Relaxed point defects in TaON (C2/m)

Each is one defect in a periodic cell, named by the atoms that it adds and removes. Nearby atoms may have rearranged, and its site needn't be the most stable one. Unless it was free, the lattice is the bulk crystal's, which may come from another functional.

One interstitial Cu atom (CuN24O24Ta24, charge +2, atomic moments summing to 0.9 μB), loosely relaxed in r2SCAN:
73
Lattice="4.4983 -5.7859 6.3982 4.4983 5.7859 6.3982 -8.564 -5.7859 6.416" pbc="T T T"
Ta 0.905 -0.014 1.338
O 0.797 0.019 3.254
Ta -2.943 -3.893 5.042
Ta 0.821 -3.854 5.149
O 3.159 -3.848 5.093
O -3.341 -1.931 5.146
Ta 0.82 -0.007 5.15
O 3.159 -0.014 5.094
O 3.158 3.855 5.07
N -5.087 -3.866 5.475
N 1.454 -1.931 5.484
N 1.42 1.915 5.483
N -1.053 -3.878 5.554
N -1.053 0.017 5.554
N 3.51 -5.765 7.3
N 3.533 -1.931 7.343
N 3.51 1.902 7.301
N -5.513 -5.822 7.37
N -3.036 -3.872 7.359
N 1.013 -3.836 7.394
N 1.012 -0.026 7.394
Cu -3.084 -1.933 7.514
Ta 1.644 -5.793 7.64
Ta 1.644 1.931 7.64
Ta -4.961 -3.93 7.711
O -0.964 -1.931 7.739
Ta 1.671 -1.931 7.664
Ta 5.39 -1.931 7.743
Ta 5.403 1.937 7.735
O -0.703 -5.81 7.77
Ta -1.065 -3.924 7.763
Ta -1.065 0.062 7.763
O -4.819 -7.716 9.592
O 1.654 -5.799 9.567
O -4.88 -3.905 9.603
O 1.601 -1.93 9.57
O 1.655 1.938 9.566
O -1.216 -7.717 9.66
O -1.203 -3.861 9.663
O 5.341 -1.931 9.656
O -1.204 -0.004 9.663
O 5.296 1.905 9.652
Ta 1.555 -5.755 11.441
Ta -4.951 -7.717 11.481
Ta -1.18 -7.717 11.544
Ta -4.978 -3.865 11.515
O 1.138 -3.857 11.497
Ta 1.555 -1.931 11.488
O 1.138 -0.005 11.498
Ta 8.085 0.004 11.498
Ta -1.208 -3.858 11.569
Ta 5.334 -1.931 11.56
Ta -1.208 -0.004 11.569
N -0.589 -5.782 11.873
N -0.596 -1.931 11.873
N 3.458 -1.931 11.936
N 5.918 0.009 11.882
N -3.043 -7.717 12.001
N -3.08 -3.856 11.953
N -3.08 -0.005 11.953
N 1.484 -1.932 13.7
N -0.799 -7.718 13.806
N 1.462 -5.778 13.758
N -1.015 -3.827 13.769
N 5.553 -1.931 13.765
Ta -0.462 -5.719 14.11
Ta -0.382 -1.931 14.07
Ta 3.375 -1.931 14.127
O -2.673 -9.632 14.164
O -2.673 -5.802 14.163
O 3.795 -3.838 14.17
O -2.764 -1.931 14.197
O -0.382 -5.745 16.001

One interstitial Cu atom (CuN48O48Ta48, charge +1), relaxed in r2SCAN:
145
Lattice="13.0623 0 -0.0177 2.0328 11.5718 -6.4071 -2.0328 11.5718 6.4071" pbc="T T T"
N 14.107 11.558 -5.554
N 5.103 11.55 -5.472
Ta 5.705 9.625 -5.162
Ta 12.239 11.558 -5.173
O 3.366 9.632 -5.066
Ta 9.478 9.626 -5.09
Ta 2.94 11.552 -5.087
O 9.902 11.562 -5.07
O 3.375 13.493 -5.074
Ta 5.639 13.46 -5.147
Ta 9.533 13.476 -5.071
O 12.258 7.713 -3.265
O 5.724 9.634 -3.251
O 12.26 11.569 -3.266
O 12.283 15.429 -3.262
O 9.351 5.782 -3.175
O 2.845 7.708 -3.171
O 9.366 9.642 -3.179
O 2.837 11.572 -3.175
O 5.695 13.483 -3.249
O 9.39 13.5 -3.17
O 2.845 15.43 -3.175
O 9.39 17.357 -3.17
O 5.203 3.857 -1.361
Ta 12.147 3.857 -1.353
Ta 5.616 5.812 -1.376
O 11.721 5.785 -1.364
Ta 12.144 7.715 -1.355
O 11.725 9.643 -1.37
O 5.196 11.576 -1.353
Ta 12.146 11.572 -1.352
O 11.729 13.501 -1.367
O 5.2 15.429 -1.363
O 11.729 17.357 -1.366
O 5.196 19.282 -1.353
Ta 12.146 19.285 -1.352
Ta 2.861 3.857 -1.271
Ta 9.387 5.785 -1.268
Ta 2.857 7.721 -1.266
O 5.206 7.717 -1.336
Ta 9.392 9.644 -1.268
Ta 5.62 9.659 -1.337
Ta 2.858 11.572 -1.265
Ta 5.619 13.504 -1.327
Ta 9.397 13.501 -1.254
Ta 2.863 15.429 -1.266
Ta 12.149 15.429 -1.35
Ta 5.619 17.354 -1.328
Ta 9.397 17.357 -1.254
Ta 2.858 19.286 -1.266
N 3.471 1.927 -0.951
N 9.989 3.857 -0.958
N 3.471 5.787 -0.951
N 9.983 7.713 -0.964
N 3.455 9.645 -0.956
N 9.987 11.572 -0.961
N 3.454 13.501 -0.953
N 9.991 15.429 -0.958
N 3.454 17.357 -0.953
N 9.987 19.286 -0.961
N 3.455 21.213 -0.956
N 7.509 1.934 -0.868
N 0.995 3.856 -0.882
N 7.509 5.778 -0.868
N 0.988 7.715 -0.887
N 7.52 9.648 -0.888
N 0.988 11.573 -0.884
N 7.522 13.504 -0.891
N 0.993 15.428 -0.881
N 7.522 17.353 -0.891
N 0.988 19.284 -0.884
N 7.52 21.209 -0.888
N 5.537 1.939 0.933
N 9.617 1.921 0.931
N 12.084 3.858 0.857
N 5.538 5.775 0.933
N 9.617 5.794 0.931
N 3.071 7.736 0.935
N 12.074 7.73 0.853
N 9.606 9.648 0.928
N 5.543 9.654 0.868
N 3.078 11.577 0.933
N 12.075 11.576 0.856
N 5.544 13.504 0.865
N 9.607 13.502 0.931
N 3.08 15.429 0.933
N 12.076 15.429 0.857
N 5.544 17.356 0.865
N 9.607 17.356 0.931
N 3.078 19.281 0.933
N 12.075 19.283 0.856
N 5.543 21.205 0.868
N 9.606 21.21 0.928
N 3.095 3.857 0.954
Cu 5.471 3.856 1.072
Ta 10.208 3.857 1.239
Ta 10.206 7.728 1.234
Ta 3.672 9.662 1.245
Ta 10.205 11.573 1.233
Ta 3.67 13.503 1.222
Ta 10.206 15.429 1.235
Ta 3.67 17.355 1.221
Ta 10.205 19.285 1.233
Ta 0.911 3.857 1.322
O 1.342 5.793 1.333
Ta 3.606 5.827 1.259
Ta 7.5 5.81 1.335
Ta 0.907 7.735 1.32
O 7.869 7.724 1.337
O 1.333 9.654 1.342
Ta 7.446 9.66 1.317
Ta 0.912 11.581 1.32
O 7.868 11.579 1.337
O 1.341 13.505 1.344
Ta 7.449 13.505 1.319
Ta 0.915 15.429 1.316
O 7.871 15.429 1.339
O 1.341 17.353 1.343
Ta 7.449 17.353 1.319
Ta 0.912 19.277 1.32
O 7.868 19.279 1.337
O 7.944 3.857 1.364
O 10.227 7.716 3.142
O 10.226 11.572 3.142
O 3.707 13.493 3.149
O 10.232 15.429 3.146
O 3.708 17.365 3.149
O 3.662 5.803 3.158
O 0.805 7.716 3.232
O 7.333 9.645 3.228
O 3.691 9.652 3.156
O 0.812 11.578 3.236
O 7.318 13.504 3.232
O 0.81 15.43 3.238
O 9.692 9.643 5.038
Ta 3.583 13.474 5.031
O 9.688 13.501 5.042
Ta 3.587 9.627 5.07
Ta 7.359 9.642 5.139
Ta 0.824 11.564 5.141
O 3.172 11.569 5.071
Ta 10.111 11.571 5.051
Ta 7.354 13.501 5.139
N 7.951 11.573 5.443
N -1.045 11.57 5.521

One interstitial Cu atom (CuN48O48Ta48, charge +3), loosely relaxed in r2SCAN:
145
Lattice="13.0623 0 -0.0177 2.0328 11.5718 -6.4071 -2.0328 11.5718 6.4071" pbc="T T T"
N 5.099 11.519 -5.484
N 14.097 11.593 -5.539
Ta 5.699 9.599 -5.168
Ta 12.228 11.556 -5.174
O 3.338 9.64 -5.072
Ta 9.462 9.577 -5.086
Ta 2.934 11.54 -5.099
O 9.851 11.525 -5.072
Ta 5.609 13.394 -5.125
Ta 9.528 13.397 -5.063
O 3.451 13.528 -5.098
O 12.255 7.693 -3.26
O 5.717 9.63 -3.259
O 12.229 11.574 -3.271
O 12.2 15.429 -3.28
O 9.346 5.76 -3.178
O 2.838 7.717 -3.187
O 9.364 9.616 -3.173
O 2.845 11.616 -3.192
O 5.717 13.451 -3.245
O 9.409 13.503 -3.171
O 2.886 15.43 -3.181
O 9.409 17.356 -3.17
Ta 12.194 3.857 -1.375
Ta 5.611 5.83 -1.413
Ta 12.143 7.707 -1.356
O 11.718 9.629 -1.363
O 5.193 11.581 -1.359
Ta 12.139 11.565 -1.354
O 11.726 13.497 -1.369
O 5.203 15.429 -1.386
Ta 12.135 15.429 -1.351
O 11.726 17.361 -1.368
O 5.193 19.277 -1.358
Ta 12.139 19.293 -1.354
Ta 2.918 3.857 -1.322
O 5.229 3.857 -1.314
Ta 9.374 5.779 -1.29
O 11.73 5.767 -1.346
Ta 2.855 7.729 -1.292
O 5.208 7.728 -1.328
Ta 9.391 9.639 -1.265
Ta 5.621 9.674 -1.347
Ta 2.853 11.571 -1.281
Ta 5.624 13.506 -1.321
Ta 2.862 15.429 -1.268
Ta 5.624 17.352 -1.321
Ta 2.853 19.287 -1.281
Ta 9.403 13.497 -1.249
Ta 9.403 17.36 -1.249
N 3.474 1.913 -0.97
N 3.474 5.802 -0.97
N 3.454 9.653 -0.972
N 9.98 11.563 -0.957
N 3.455 13.503 -0.96
N 9.991 15.429 -0.956
N 3.455 17.356 -0.959
N 9.98 19.295 -0.956
N 3.454 21.206 -0.972
N 7.505 1.891 -0.872
N 10.035 3.857 -0.931
N 7.505 5.822 -0.872
N 0.984 7.705 -0.881
N 9.976 7.687 -0.942
N 7.521 9.668 -0.881
N 0.983 11.567 -0.897
N 7.527 13.511 -0.887
N 0.986 15.428 -0.907
N 7.527 17.346 -0.887
N 0.983 19.29 -0.896
N 7.52 21.189 -0.881
N 1.058 3.857 -0.815
N 12.072 11.58 0.847
N 12.083 15.429 0.839
N 12.072 19.28 0.848
N 5.504 1.947 0.915
N 12.102 3.858 0.902
N 5.504 5.768 0.915
N 12.064 7.696 0.868
N 3.067 7.767 0.923
N 9.612 9.639 0.941
N 5.536 9.69 0.864
N 3.066 11.585 0.92
N 5.548 13.51 0.856
N 9.617 13.505 0.928
N 3.078 15.429 0.91
N 5.548 17.351 0.856
N 9.617 17.354 0.928
N 3.066 19.274 0.92
N 5.536 21.171 0.864
N 9.611 21.219 0.941
N 9.536 1.976 0.98
N 3.428 3.857 0.959
N 9.536 5.739 0.98
Cu 5.436 3.857 1.076
Ta 10.242 3.857 1.233
Ta 10.195 7.731 1.234
Ta 3.666 9.688 1.239
Ta 10.208 11.575 1.237
Ta 3.668 13.505 1.196
Ta 10.216 15.429 1.226
Ta 3.668 17.354 1.196
Ta 10.208 19.283 1.238
Ta 0.877 3.858 1.325
O 7.349 3.857 1.277
O 1.418 5.759 1.309
Ta 3.576 5.893 1.282
Ta 7.495 5.889 1.344
Ta 0.902 7.747 1.309
O 7.818 7.761 1.335
O 1.305 9.647 1.335
Ta 7.43 9.71 1.322
Ta 0.905 11.586 1.303
O 7.881 11.6 1.345
O 1.339 13.507 1.332
Ta 7.451 13.519 1.306
Ta 0.918 15.429 1.28
O 7.896 15.429 1.347
Ta 7.451 17.339 1.306
O 1.339 17.352 1.332
Ta 0.906 19.272 1.304
O 7.881 19.258 1.345
O 10.195 7.711 3.137
O 3.684 9.657 3.148
O 10.223 11.591 3.147
O 3.7 13.512 3.125
O 10.297 15.429 3.15
O 3.701 17.345 3.126
O 3.684 5.836 3.162
O 0.813 7.672 3.215
O 7.332 9.671 3.234
O 0.804 11.57 3.22
O 7.313 13.526 3.229
O 0.827 15.43 3.217
O 9.686 9.657 5.044
Ta 3.578 13.456 4.993
Ta 3.588 9.613 5.06
Ta 7.358 9.647 5.142
Ta 0.821 11.558 5.115
O 3.175 11.559 5.077
Ta 10.11 11.579 5.051
Ta 7.341 13.507 5.117
O 9.697 13.519 5.06
N -1.049 11.58 5.526
N 7.943 11.599 5.465
